Relaxed point defects in W2C (Pbcn)

Each is one defect in a periodic cell, named by the atoms that it adds and removes. Nearby atoms may have rearranged, and its site needn't be the most stable one. Unless it was free, the lattice is the bulk crystal's, which may come from another functional.

One interstitial S atom (C24SW48), relaxed in r2SCAN with the lattice free:
73
Lattice="4.7931 -6.075 5.2073 4.7831 -6.0796 -5.2033 14.3676 0.0026 0.0139" pbc="T T T"
C 7.117 -6.846 -3.959
C 11.987 -6.816 -3.908
C 16.755 -6.836 -3.907
W 8.218 -5.292 -3.173
W 8.301 -8.38 -3.026
W 17.932 -8.378 -3.023
W 13.19 -8.349 -3.031
W 13.263 -5.356 -3.035
W 17.968 -5.323 -3.036
W 11.035 -3.611 -2.347
W 5.899 -6.866 -2.229
W 15.558 -6.846 -2.176
W 5.961 -3.771 -2.208
W 15.593 -3.789 -2.181
W 10.889 -6.925 -2.149
C 9.567 -8.371 -1.309
C 14.4 -8.407 -1.302
C 19.146 -8.399 -1.301
C 7.009 -5.336 -1.321
C 12.141 -5.342 -1.291
C 16.772 -5.34 -1.307
S 9.57 -5.192 -1.283
C 9.614 -2.372 -1.295
C 4.768 -2.28 -1.318
C 14.377 -2.292 -1.303
W 8.24 -6.927 -0.462
W 8.339 -9.854 -0.423
W 13.155 -9.907 -0.443
W 17.949 -9.878 -0.422
W 13.245 -6.897 -0.404
W 17.992 -6.829 -0.425
W 3.564 -3.784 -0.447
W 13.189 -3.774 -0.391
W 8.43 -0.776 -0.409
W 13.191 -0.758 -0.42
W 3.597 -0.74 -0.431
W 8.142 -3.561 -0.246
W 10.699 -11.387 0.373
W 15.548 -11.403 0.431
W 20.355 -11.406 0.425
W 10.833 -8.381 0.407
W 15.613 -8.354 0.426
W 20.357 -8.38 0.414
W 5.9 -5.33 0.434
W 15.562 -5.335 0.413
W 10.807 -2.307 0.418
W 15.588 -2.311 0.402
W 5.956 -2.228 0.45
W 10.966 -5.294 0.571
C 14.373 -9.886 1.301
C 19.166 -9.873 1.297
C 9.558 -9.839 1.28
C 12.048 -6.873 1.348
C 7.158 -6.813 1.298
C 16.781 -6.808 1.296
C 4.764 -3.763 1.298
C 9.608 -3.826 1.298
C 14.395 -3.786 1.315
W 8.346 -8.352 2.151
W 13.188 -8.394 2.214
W 17.999 -8.321 2.158
W 8.408 -5.331 2.164
W 13.258 -5.338 2.226
W 17.971 -5.303 2.176
W 15.568 -6.856 3.021
W 5.965 -6.823 3.012
W 10.765 -6.826 3.013
W 5.998 -3.772 3.005
W 10.823 -3.828 3.046
W 15.6 -3.803 3.03
C 11.999 -5.359 3.916
C 7.171 -5.325 3.88
C 16.778 -5.343 3.907
